Relaxed structures: amorphous SiO2/HfO2 with an oxide layer of 50% Mo and 50% Sr

Each slab has the added oxide between SiO2 below and HfO2 above. Learned potentials melted, quenched and relaxed it. DFT then relaxed only its middle, for up to 12 steps.

A slab (Hf24Mo4O112Si24Sr4), relaxed in r2SCAN:
168
Lattice="10.5 0 0 0 10.5 0 0 0 30" pbc="T T F"
O 9.89 1.242 5.24
O 2.17 0.05 5.281
O 4.675 0.869 5.306
O 7.197 1.579 5.483
O 4.207 8.718 5.643
O 5.341 3.475 5.761
Si 0.76 0.581 5.934
Si 3.661 10.243 5.911
Si 5.706 1.906 6.026
O 4.379 6.017 6.02
O 2.787 3.875 6.123
Si 8.631 1.666 6.234
Si 4.265 4.461 6.475
Si 4.683 7.5 6.633
O 0.191 9.733 6.64
O 8.65 3.185 6.823
O 0.354 4.46 6.791
O 1.183 1.843 6.859
O 6.298 7.531 6.895
Si 1.56 3.396 7.07
O 8.454 5.859 7.197
Si 9.352 4.511 7.426
O 8.646 0.603 7.476
O 3.704 10.429 7.536
O 5.608 1.663 7.643
Si 7.62 7.162 7.782
O 8.622 8.437 7.779
Si 9.533 9.768 7.783
O 3.813 7.754 7.989
O 4.452 4.374 8.1
Si 4.726 0.668 8.566
O 2.054 3.38 8.615
O 9.582 4.357 9.023
O 10.292 9.719 9.231
Si 3.261 4.303 9.259
O 2.535 5.781 9.262
O 7.055 6.89 9.265
Si 3.219 7.219 9.373
O 5.756 10.242 9.396
O 3.739 1.316 9.692
O 2.035 8.223 9.805
O 4.524 7.153 10.333
Si 0.856 9.184 10.336
Si 9.999 4.387 10.576
Si 6.132 7.088 10.578
O 3.887 3.975 10.663
O 0.843 3.523 10.877
O 1.637 10.495 10.871
Si 5.75 10.066 11.002
Si 3.052 0.734 11.051
O 10.238 5.887 11.142
O 6.396 8.606 11.244
O 8.842 3.678 11.521
O 0.075 8.43 11.562
O 4.229 10.222 11.604
O 6.586 6.104 11.719
O 6.69 0.618 11.789
O 2.665 1.903 12.116
Sr 5.63 3.995 12.151
Si 1.421 2.941 12.274
Si 0.057 6.975 12.302
O 0.091 2.283 12.992
Si 9.176 3.084 13.018
O 1.498 6.736 13.038
O 1.819 4.165 13.237
O 4.271 6.381 13.167
Si 6.912 0.893 13.402
O 7.963 2.133 13.443
O 9.395 6.905 13.468
Sr 6.403 7.841 13.561
Mo 2.856 5.639 13.822
O 5.515 1.602 13.865
O 9.242 4.313 14.065
O 4.171 4.058 14.228
O 7.328 10.097 14.226
Si 8.844 5.8 14.597
O 7.278 6.037 14.809
O 4.303 8.631 14.856
O 2.226 2.073 15.019
Hf 4.247 2.328 15.152
O 2.833 5.992 15.498
O 9.958 1.572 15.94
O 9.686 6.013 15.977
Mo 1.011 2.235 16.337
O 4.251 0.496 16.36
Sr 5.373 5.824 16.373
Sr 8.518 9.96 16.388
Mo 4.407 9.209 16.476
O 7.119 1.56 16.567
O 5.004 3.359 16.714
O 6.068 8.579 16.897
O 1.117 3.885 17.045
O 7.394 4.424 17.176
O 3.223 8.263 17.394
O 1.701 1.157 17.51
Mo 6.655 2.922 17.544
Si 9.637 6.669 17.456
O 0.356 7.711 17.605
O 8.187 7.335 17.718
O 9.952 5.62 18.725
O 5.415 6.496 18.831
O 8.028 9.816 18.905
O 5.412 2.257 18.968
O 7.851 2.439 18.982
Hf 6.714 8.034 19.029
Hf 1.205 4.408 19.091
Hf 1.632 8.208 19.116
O 5.46 9.726 19.146
O 0.064 2.6 19.182
O 0.268 9.866 19.159
O 2.707 9.922 19.176
O 2.464 5.965 19.33
O 2.617 3.032 19.544
Hf 6.792 0.767 19.604
Hf 1.521 1.06 19.626
Hf 4.247 6.334 20.462
O 8.189 7.754 20.466
Hf 9.405 9.584 20.549
Hf 4.254 2.62 20.613
Hf 9.204 2.694 20.637
Hf 9.28 6.047 20.69
O 3.005 7.979 20.71
Hf 4.078 9.692 20.654
O 8.2 4.443 20.816
O 0.242 7.879 20.884
O 8.222 0.857 20.978
O 3.013 0.991 21.015
O 0.33 4.519 21.001
O 4.951 4.471 21.002
O 5.533 7.939 21.023
O 5.509 0.924 21.145
O 0.205 0.927 21.151
O 4.337 2.682 22.734
O 9.588 2.675 22.73
O 4.33 6.191 22.738
O 9.582 6.185 22.731
O 4.328 9.689 22.735
O 9.579 9.686 22.729
O 1.616 2.683 22.922
O 6.865 2.684 22.922
O 1.608 6.185 22.93
O 6.857 6.186 22.932
O 1.606 9.686 22.929
O 6.856 9.684 22.931
Hf 0.494 0.935 23.215
Hf 5.744 0.935 23.218
Hf 0.499 4.431 23.213
Hf 5.748 4.433 23.219
Hf 0.493 7.936 23.215
Hf 5.742 7.937 23.223
Hf 3.081 2.683 24.317
Hf 8.333 2.68 24.314
Hf 3.079 6.185 24.32
Hf 8.332 6.183 24.316
Hf 3.077 9.686 24.319
Hf 8.329 9.684 24.316
O 1.93 0.939 24.744
O 4.372 0.936 24.692
O 7.182 0.937 24.743
O 9.622 0.93 24.688
O 1.935 4.433 24.743
O 4.376 4.434 24.688
O 7.188 4.431 24.743
O 9.627 4.43 24.682
O 1.93 7.936 24.743
O 4.371 7.941 24.695
O 7.183 7.934 24.746
O 9.623 7.935 24.686

A slab (Hf24Mo4O112Si24Sr4), relaxed in r2SCAN:
168
Lattice="10.5 0 0 0 10.5 0 0 0 30" pbc="T T F"
O 2.688 8.373 5.248
O 8.114 7.74 5.345
O 5.634 8.903 5.287
O 8.917 5.226 5.58
O 0.233 7.231 5.569
O 9.83 2.774 5.792
O 2.514 5.866 5.918
Si 4.132 8.754 5.949
O 7.098 3.295 5.996
Si 9.237 6.753 6.008
O 1.936 1.716 6.068
Si 1.753 7.309 6.095
Si 7.04 8.724 6.092
O 4.945 4.82 6.238
O 4.581 2.198 6.257
Si 8.638 3.799 6.293
O 7.721 10.191 6.311
Si 0.407 1.832 6.619
O 3.812 10.216 6.557
O 10.269 0.332 6.664
Si 5.612 3.394 6.661
Si 3.354 1.25 6.769
Si 3.883 5.871 6.813
O 4.424 7.41 6.838
Si 8.854 0.055 7.423
O 9.16 6.843 7.631
O 6.888 8.104 7.613
O 1.863 7.658 7.715
O 8.757 3.938 7.92
O 0.353 2.418 8.158
O 3.043 1.366 8.337
O 8.46 1.379 8.273
O 5.71 3.415 8.266
O 3.432 5.638 8.368
Si 8.254 7.881 8.485
O 9.001 9.326 8.468
Si 9.342 2.672 8.751
Si 2.546 6.866 8.993
O 1.232 6.194 9.698
Si 2.998 1.669 9.892
Si 5.518 3.249 9.918
O 7.978 7.386 9.961
O 3.342 7.681 10.117
O 3.952 2.933 10.207
O 9.541 2.981 10.317
O 1.541 2.081 10.408
O 3.417 0.281 10.593
O 6.323 1.975 10.576
O 5.896 4.54 10.842
Si 0.427 2.913 11.171
Si 0.821 5.965 11.228
O 9.788 6.3 11.533
Si 8.406 7.134 11.493
O 0.959 4.389 11.615
Si 3.365 7.41 11.739
Si 6.385 1.354 12.104
O 4.493 6.343 12.118
O 1.889 6.788 12.144
O 7.683 0.359 12.159
Si 5.85 5.449 12.222
O 7.177 6.392 12.171
O 8.741 8.497 12.246
Si 3.579 10.42 12.168
O 3.651 8.826 12.422
O 5.021 0.566 12.534
O 0.164 2.192 12.571
O 2.194 0.429 12.842
Si 8.595 9.871 13.048
O 6.616 2.503 13.182
O 10.086 10.365 13.424
Si 0.802 0.964 13.463
O 8.752 4.209 13.745
O 5.853 4.804 13.706
Sr 0.709 4.206 14.331
O 7.83 9.58 14.476
Mo 7.365 3.624 14.554
O 3.006 3.688 14.813
O 1.02 1.637 14.873
O 5.642 7.657 15.085
O 3.744 0.821 15.217
O 2.666 7.402 15.322
O 7.809 2.2 15.523
O 0.038 6.484 15.563
Mo 7.003 8.47 15.715
Mo 3.272 2.296 15.929
O 7.15 4.746 16.027
Sr 4.519 5.479 15.983
O 8.134 7.256 16.221
O 9.967 3.909 16.309
Mo 1.422 7.142 16.475
Sr 10.102 1.479 16.748
O 4.739 2.937 16.712
Hf 9.143 5.444 17.023
O 2.17 5.59 17.129
O 1.996 2.15 17.238
O 1.105 8.832 17.158
O 6.535 9.334 17.172
Sr 6.815 2.306 17.943
O 10.427 6.54 18.241
O 5.168 6.68 18.624
O 8.439 0.359 18.719
O 8.345 4.511 18.652
O 0.521 0.589 18.904
O 3.04 0.369 18.991
O 0.434 3.759 18.954
O 2.511 7.435 18.996
O 2.966 3.937 19.059
O 7.88 7.473 19.098
Hf 1.688 9.337 19.089
Hf 1.589 5.492 19.181
Hf 1.826 2.193 19.331
Hf 7.045 9.468 19.254
O 5.887 0.685 19.439
O 5.837 3.853 19.384
Hf 6.712 5.689 19.47
Hf 4.158 7.335 20.331
O 0.141 8.969 20.29
Hf 9.579 0.539 20.422
Hf 9.466 7.316 20.391
O 5.427 8.924 20.393
Hf 4.324 0.224 20.502
Hf 9.541 3.871 20.459
Hf 4.284 4.074 20.538
O 0.186 5.707 20.673
O 0.39 2.175 20.839
O 8.331 2.218 20.847
O 3.327 2.152 20.891
O 2.9 5.666 20.893
O 2.931 9.148 20.901
O 8.217 9.322 20.927
O 8.18 5.625 20.977
O 5.435 5.807 21.003
O 4.146 0.424 22.593
O 9.396 0.425 22.591
O 4.141 3.933 22.59
O 9.393 3.926 22.592
O 4.148 7.426 22.59
O 9.396 7.428 22.589
O 1.62 0.427 22.787
O 6.87 0.426 22.783
O 1.617 3.926 22.787
O 6.867 3.927 22.786
O 1.622 7.429 22.781
O 6.871 7.428 22.789
Hf 2.732 2.177 23.076
Hf 7.984 2.177 23.076
Hf 2.735 5.678 23.074
Hf 7.983 5.677 23.075
Hf 2.739 9.178 23.076
Hf 7.988 9.177 23.077
Hf 0.151 0.425 24.175
Hf 5.404 0.425 24.174
Hf 0.147 3.926 24.176
Hf 5.396 3.927 24.173
Hf 0.153 7.427 24.171
Hf 5.401 7.427 24.175
O 4.107 2.183 24.545
O 9.355 2.178 24.549
O 9.356 5.68 24.546
O 4.112 9.176 24.55
O 9.362 9.178 24.549
O 1.296 2.176 24.603
O 6.546 2.175 24.599
O 1.297 5.677 24.597
O 4.104 5.68 24.55
O 6.545 5.676 24.6
O 1.303 9.175 24.599
O 6.553 9.178 24.601

A slab (Hf24Mo4O112Si24Sr4), relaxed in r2SCAN:
168
Lattice="10.5 0 0 0 10.5 0 0 0 30" pbc="T T F"
O 8.064 9.692 5.189
O 6.904 7.275 5.43
O 8.141 2.042 5.63
O 1.685 6.778 5.7
O 9.667 7.594 5.704
O 1.143 9.414 5.694
O 4.306 6.373 5.826
Si 8.178 8.204 5.894
O 1.596 1.596 6.008
O 2.412 4.269 6.068
Si 8.206 0.493 6.184
Si 0.683 7.931 6.228
O 10.346 3.455 6.383
Si 2.838 5.842 6.354
Si 5.647 7.048 6.482
Si 0.858 0.258 6.576
Si 1.409 3.101 6.641
O 9.749 0.4 6.698
Si 8.802 3.103 6.707
O 8.108 4.556 6.882
O 5.395 8.51 7.212
O 6.993 0.261 7.278
O 7.948 8.412 7.515
O 6.148 6.028 7.63
O 2.857 6.079 7.947
O 0.767 7.976 7.858
Si 6.639 9.309 7.947
O 8.52 2.298 8.103
O 1.36 10.481 8.098
O 1.627 2.932 8.228
Si 7.375 5.182 8.199
Si 0.899 9.18 8.949
O 6.852 3.969 9.133
O 8.269 6.096 9.204
Si 2.696 6.705 9.449
Si 7.632 2.574 9.459
O 6.403 9.37 9.532
Si 1.501 3.827 9.614
O 10.398 4.029 9.78
O 1.989 8.189 9.791
O 10.095 9.586 9.784
O 6.599 1.415 9.882
O 2.008 5.336 10.043
O 4.189 6.896 10.051
Si 6.567 0.012 10.696
O 2.116 2.824 10.727
O 8.537 2.719 10.81
Si 8.08 6.403 10.79
Si 9.606 3.863 11.177
O 6.527 6.424 11.204
O 8.815 7.763 11.195
Si 9.343 9.277 11.194
O 8.037 10.243 11.393
Si 4.959 6.757 11.463
O 8.891 5.251 11.637
O 5.322 10.482 11.718
O 4.221 5.537 12.235
Si 1.684 2.696 12.284
O 0.232 3.563 12.342
O 10.453 9.479 12.337
O 2.72 9.667 12.268
O 4.83 8.063 12.386
O 1.093 1.22 12.594
Si 4.321 9.574 12.714
Si 1.333 10.13 12.976
O 2.844 3.091 13.294
O 8.278 3.283 13.684
O 5.422 3.733 13.862
Mo 3.665 5.029 13.941
O 2.011 5.563 13.947
Sr 10.003 5.087 14.238
O 4.407 10.07 14.212
Si 6.931 3.734 14.424
Sr 9.633 1.308 14.473
O 9.614 7.473 14.518
O 1.149 10.027 14.549
Sr 4.405 1.807 14.9
O 7.244 5.293 14.938
O 4.431 6.163 14.922
O 0.608 3.121 15.336
O 8.38 9.864 15.26
O 6.874 2.679 15.731
Mo 8.993 8.366 15.848
O 3.241 3.971 15.866
O 2.488 1.525 16.52
Si 7.375 5.714 16.502
O 7.594 7.338 16.521
Mo 1.81 3.213 16.626
Sr 2.358 9.586 16.556
O 8.78 4.912 16.921
O 10.325 8.575 17.018
O 9.482 1.64 17.097
Hf 8.097 2.984 17.29
O 6.27 5.028 17.44
O 4.645 8.595 17.381
O 1.006 4.673 17.471
O 1.503 2.585 18.632
O 6.823 2.633 18.786
O 3.828 6.668 18.849
O 1.102 10.182 18.843
O 3.785 10.468 18.843
O 4.155 3.243 18.868
O 9.035 6.883 18.87
O 9.043 10.161 18.927
O 9.363 3.321 19.015
Hf 10.256 5.252 19.01
O 1.072 6.902 18.954
O 6.243 7.107 19.014
Mo 5.032 8.547 19.035
O 6.228 10.11 18.985
Hf 10.271 1.358 19.066
Hf 5.03 5.107 19.111
Hf 10.279 8.536 19.269
Hf 5.054 1.467 19.371
Hf 2.475 3.213 20.347
Hf 2.454 6.7 20.374
O 3.671 8.539 20.377
Hf 2.415 10.333 20.398
Hf 7.87 3.241 20.512
Hf 7.704 6.833 20.461
Hf 7.699 10.203 20.469
O 8.872 1.469 20.645
O 3.545 4.957 20.634
O 8.807 5.085 20.63
O 1.034 4.91 20.66
O 6.298 4.934 20.702
O 1.054 1.474 20.847
O 3.618 1.553 20.792
O 8.884 8.494 20.804
O 6.323 1.466 20.941
O 1.141 8.563 20.888
O 6.329 8.552 20.952
O 7.465 3.247 22.548
O 2.209 3.25 22.54
O 2.213 6.746 22.54
O 7.464 6.74 22.545
O 2.209 10.243 22.539
O 7.458 10.249 22.547
O 4.934 3.246 22.733
O 10.185 3.25 22.744
O 4.937 6.746 22.742
O 10.185 6.75 22.737
O 4.933 10.249 22.742
O 10.179 10.246 22.732
Hf 0.794 1.496 23.02
Hf 6.049 1.498 23.031
Hf 0.8 5 23.025
Hf 6.051 4.995 23.028
Hf 0.798 8.5 23.022
Hf 6.047 8.498 23.028
Hf 3.461 3.246 24.124
Hf 8.713 3.247 24.135
Hf 3.461 6.745 24.128
Hf 8.714 6.746 24.13
Hf 3.458 10.246 24.127
Hf 8.712 10.246 24.129
O 2.162 1.496 24.493
O 7.415 1.5 24.507
O 9.857 1.492 24.548
O 2.163 5.002 24.503
O 4.606 4.992 24.547
O 7.416 4.996 24.506
O 2.166 8.498 24.497
O 7.418 8.496 24.498
O 9.86 8.499 24.55
O 4.603 1.501 24.552
O 9.859 5.002 24.553
O 4.607 8.496 24.552

A slab (Hf24Mo4O112Si24Sr4), relaxed in r2SCAN:
168
Lattice="10.5 0 0 0 10.5 0 0 0 30" pbc="T T F"
O 3.106 8.949 5.229
O 0.48 10.253 5.258
O 5.95 8.423 5.38
O 4.925 0.256 5.71
O 8.492 9.428 5.817
Si 4.584 9.181 5.907
O 8.967 1.576 5.958
Si 1.683 9.349 5.952
Si 9.61 0.079 6.136
O 7.892 6.78 6.055
Si 7.364 8.308 6.224
O 0.907 7.991 6.345
O 6.48 2.259 6.473
O 8.209 4.13 6.648
O 10.202 5.732 6.768
Si 5.309 1.259 6.913
Si 8.014 2.541 6.88
Si 8.597 5.654 6.999
O 3.987 2.076 7.282
O 2.145 10.183 7.264
Si 0.682 6.831 7.424
O 4.511 8.769 7.501
O 10.131 0.107 7.694
O 2.105 6.207 7.795
O 7.072 8.589 7.807
O 5.833 0.377 8.176
O 1.533 2.036 8.242
Si 1.116 0.447 8.257
Si 5.747 9.278 8.446
O 8.243 2.182 8.452
Si 3.064 2.583 8.48
O 3.358 4.165 8.548
O 8.265 6.064 8.549
O 0.012 7.313 8.828
Si 2.675 5.5 9.115
Si 9.142 6.953 9.636
O 1.313 10.319 9.7
O 3.445 1.978 9.95
O 3.696 6.524 9.853
Si 8.002 2.154 10.042
O 5.704 8.825 9.961
O 1.538 5.093 10.237
O 6.442 1.753 10.401
O 8.843 8.36 10.394
O 8.404 3.537 10.73
O 8.901 1.083 10.886
O 9.147 5.917 10.879
O 2.514 8.481 11.192
Si 1.543 9.797 11.202
Si 3.465 7.198 11.318
Si 3.093 1.953 11.528
Si 8.035 4.897 11.532
Si 5.951 8.681 11.539
O 6.488 5.138 11.578
Si 1.796 4.839 11.826
O 0.173 9.352 11.84
O 2.325 0.581 11.919
Si 5.941 1.294 11.863
O 2.325 3.312 12.011
Si 9.107 8.682 12.027
O 4.814 7.656 12.073
O 5.594 10.208 12.091
O 2.978 5.912 12.235
O 4.569 2.077 12.284
O 7.3 8.238 12.252
Si 8.787 1.099 12.532
O 0.597 5.164 12.839
O 7.182 1.58 12.886
O 8.682 10.028 12.96
O 8.586 4.921 13.126
O 9.586 7.48 13.063
O 9.784 1.922 13.397
Sr 5.221 4.698 13.449
Si 9.801 5.962 13.479
O 2.825 8.84 14.369
Sr 6.75 9.696 14.404
O 2.281 3.723 14.932
O 3.654 6.016 14.988
O 5.775 2.71 15.133
Sr 10.239 3.273 15.121
O 10.027 5.863 15.1
O 5.304 7.905 15.28
O 6.343 5.529 15.55
Mo 3.52 7.963 15.627
O 7.876 8.129 15.912
Mo 2.713 4.905 16.115
O 7.238 0.634 16.364
O 1.976 6.826 16.444
Mo 6.627 2.28 16.567
Mo 6.88 6.819 16.57
O 8.069 3.335 16.889
O 4.061 4.268 17.023
Hf 10.461 6.375 17.038
O 3.73 9.091 16.982
O 1.05 4.562 17.1
O 8.304 5.989 17.391
O 5.627 2.412 18.03
O 5.94 7.489 17.991
O 10.368 8.042 18.087
Sr 8.164 9.361 18.27
O 2.756 0.012 18.946
O 10.091 0.148 18.855
O 2.748 2.754 18.924
O 9.93 2.926 18.906
Hf 8.282 4.145 18.928
O 10.062 5.452 18.92
O 6.068 10.314 18.877
O 6.312 4.926 18.982
O 2.822 5.274 19.035
O 2.698 7.991 19.029
Hf 4.395 9.204 19.048
Hf 4.452 3.929 19.161
Hf 1.146 3.936 19.344
Hf 1.105 9.287 19.264
O 7.763 2.448 19.948
O 8.017 7.6 20.128
Hf 6.301 1.081 20.41
Hf 2.814 1.357 20.45
Hf 9.748 1.371 20.356
Hf 6.344 6.447 20.39
O 4.759 7.69 20.414
O 4.689 2.43 20.516
Hf 2.822 6.628 20.474
Hf 9.754 6.679 20.526
O 0.882 7.805 20.679
O 1.046 2.466 20.757
O 8.186 5.128 20.831
O 8.088 0.083 20.898
O 1.084 5.238 20.945
O 4.556 5.19 20.891
O 4.471 10.386 20.886
O 1.076 10.463 20.938
O 2.813 1.1 22.549
O 6.314 1.099 22.552
O 9.814 1.1 22.552
O 6.314 6.347 22.555
O 2.815 6.351 22.558
O 9.818 6.351 22.555
O 2.817 3.824 22.747
O 6.316 3.821 22.749
O 6.317 9.071 22.747
O 9.816 9.072 22.749
O 9.817 3.824 22.752
O 2.817 9.072 22.75
Hf 1.067 4.939 23.04
Hf 4.567 4.938 23.037
Hf 8.067 4.936 23.037
Hf 1.065 10.187 23.033
Hf 4.568 10.185 23.032
Hf 8.068 10.187 23.035
Hf 2.817 2.349 24.135
Hf 6.316 2.349 24.138
Hf 9.816 2.349 24.138
Hf 2.815 7.601 24.142
Hf 6.316 7.6 24.139
Hf 9.816 7.6 24.139
O 1.066 1.054 24.505
O 4.566 1.053 24.503
O 8.067 1.053 24.509
O 1.065 6.305 24.513
O 4.568 6.304 24.511
O 8.067 6.304 24.508
O 1.069 3.494 24.562
O 4.566 3.495 24.562
O 8.065 3.494 24.564
O 1.065 8.748 24.562
O 4.567 8.746 24.563
O 8.065 8.745 24.563

A slab (Hf24Mo4O112Si24Sr4), relaxed in r2SCAN:
168
Lattice="10.5 0 0 0 10.5 0 0 0 30" pbc="T T F"
O 5.563 3.87 5.327
O 8.309 4.967 5.341
O 2.836 3.386 5.561
O 0.028 6.51 5.6
O 0.514 9.245 5.716
O 0.252 3.848 5.824
O 1.137 1.319 6.019
Si 7.028 4.199 6.029
Si 9.777 5.136 6.063
O 6.629 0.207 6.221
O 9.182 0.542 6.24
O 7.637 2.713 6.237
Si 4.324 3.213 6.203
O 4.456 1.588 6.332
Si 1.472 2.885 6.297
Si 0.607 7.782 6.431
O 4.326 9.26 6.38
Si 0.201 0.11 6.552
Si 7.81 1.194 6.737
O 2.194 7.564 6.749
Si 5.103 0.162 6.773
O 6.644 5.121 7.324
Si 3.623 8.075 7.319
O 4.559 6.758 7.533
O 4.365 4.037 7.625
O 9.522 5.233 7.65
O 10.154 7.907 7.754
O 1.792 2.909 7.889
Si 5.218 5.362 8.092
O 0.399 10.289 8.173
O 7.838 1.337 8.338
O 5.194 0.178 8.381
O 9.971 2.725 8.635
O 3.38 8.829 8.745
Si 10.381 8.952 8.986
Si 8.722 5.227 9.07
Si 8.511 2.44 9.275
Si 0.952 2.528 9.25
O 7.788 3.88 9.288
O 5.949 8.404 9.35
O 7.894 6.602 9.396
Si 4.737 9.513 9.429
O 5.493 5.672 9.636
O 1.111 8.466 9.948
Si 6.432 6.984 9.967
O 9.388 9.684 10.086
O 0.831 1.159 10.167
O 1.698 6.023 10.195
O 9.781 5.084 10.253
O 1.409 3.531 10.43
O 8.76 1.716 10.691
Si 9.945 0.591 10.824
Si 0.741 4.925 10.877
Si 1.981 7.456 10.877
O 4.495 10.067 10.927
O 3.63 7.359 11.004
O 6.234 7.194 11.56
Si 4.71 7.181 12.2
O 10.036 0.352 12.405
O 9.377 7.213 12.428
O 1.504 7.578 12.416
O 0.665 5.155 12.472
Si 4.675 10.043 12.585
Sr 8.092 9.08 12.824
O 6.074 0.137 13.012
Si 0.225 6.687 13.01
O 4.557 8.494 13.102
O 3.357 0.21 13.286
O 4.727 5.94 13.269
O 1.249 2.394 13.414
O 9.219 2.963 13.819
Sr 3.622 3.13 13.804
Mo 10.283 1.624 13.924
O 5.993 2.564 14.135
O 8.31 0.491 14.4
O 6.827 7.729 14.462
O 0.316 6.607 14.619
O 0.988 10.495 14.589
Si 2.578 0.081 14.741
Mo 6.746 1.211 14.945
Mo 5.619 6.616 14.917
O 3.083 1.439 15.503
O 3.769 4.735 15.661
O 5.525 0.16 15.755
O 10.299 1.728 15.839
O 6.546 5.556 15.948
O 4.484 7.425 15.94
O 2.873 9.494 15.948
Si 10.45 7.237 16.095
O 10.231 8.817 16.177
O 7.366 1.992 16.448
Sr 9.877 4.054 16.368
O 9.129 6.416 16.551
Hf 0.359 0.059 16.84
O 1.26 6.838 16.96
Hf 4.051 0.582 17.179
O 4.766 2.65 17.258
Mo 3.97 4.44 17.388
Hf 2.91 7.89 17.48
O 7.313 8.316 17.762
Hf 7.602 6.344 17.908
O 2.043 0.501 17.981
O 2.509 3.696 17.998
O 8.074 4.227 17.968
O 4.427 9.199 18.045
O 5.711 4.749 18.234
O 3.65 6.103 18.157
O 9.621 0.089 18.328
Hf 6.671 2.773 18.264
O 0.12 3.65 18.598
O 5.693 0.714 18.696
O 1.952 8.582 19.072
Hf 6.151 8.954 19.108
O 8.978 6.211 19.32
O 6.023 7.001 19.572
O 8.187 2.257 19.655
Hf 9.065 4.238 19.832
Hf 1.627 3.288 19.907
O 3.112 1.784 20.014
O 5.547 3.016 19.966
Hf 1.921 10.473 20.048
Hf 9.147 0.558 20.181
O 0.514 1.628 20.287
Hf 5.386 5.184 20.316
Sr 0.487 7.135 20.448
Hf 4.943 1.24 20.502
O 7.289 9.958 20.564
O 3.517 4.551 20.736
O 7.241 4.64 20.828
O 0.149 9.643 20.8
O 3.801 9.952 20.768
O 0.321 4.568 20.857
O 1.939 0.624 22.424
O 5.444 0.621 22.423
O 8.942 0.625 22.424
O 1.948 5.874 22.437
O 5.446 5.873 22.437
O 8.949 5.879 22.443
O 1.943 3.347 22.629
O 5.446 3.346 22.626
O 8.945 3.351 22.632
O 1.947 8.594 22.621
O 5.445 8.592 22.622
O 8.946 8.597 22.63
Hf 0.196 4.465 22.925
Hf 3.695 4.462 22.918
Hf 7.195 4.465 22.923
Hf 0.197 9.713 22.906
Hf 3.696 9.711 22.904
Hf 7.194 9.71 22.908
Hf 1.942 1.872 24.012
Hf 5.443 1.872 24.011
Hf 8.942 1.872 24.013
Hf 1.949 7.128 24.019
Hf 5.446 7.126 24.02
Hf 8.948 7.129 24.026
O 0.19 0.578 24.381
O 3.693 0.579 24.375
O 7.192 0.578 24.38
O 0.193 3.019 24.446
O 3.693 3.02 24.441
O 7.192 3.02 24.445
O 0.203 5.832 24.401
O 3.699 5.831 24.392
O 7.196 5.831 24.398
O 0.2 8.275 24.439
O 3.697 8.276 24.44
O 7.194 8.274 24.441
